Relaxed structures: ZrSe2 on MoSeS

In the stack, the two sheets are strained by up to about 3% to share a cell.

The stack (Mo4S4Se10Zr3), relaxed in r2SCAN+rVV10:
21
Lattice="6.5279 0 0 -3.264 5.6533 0 0 0 23.7551" pbc="T T F"
Se -0.001 1.884 7.008
Se 3.264 1.884 7.008
Se -1.632 4.711 7.007
Se 1.632 4.711 7.007
Mo -0.001 0 8.693
Mo 3.265 0.001 8.693
Mo -1.633 2.827 8.693
Mo 1.632 2.825 8.693
S -0.003 1.885 10.209
S 3.265 1.885 10.211
S -1.631 4.715 10.203
S 1.633 4.707 10.206
Se 4.662 0.173 13.611
Se 1.399 2.055 13.61
Se -1.866 3.935 13.615
Zr 0.31 0.17 15.186
Zr 3.574 2.054 15.19
Zr 0.31 3.938 15.188
Se 2.486 0.17 16.767
Se -0.777 2.054 16.768
Se 2.485 3.939 16.768
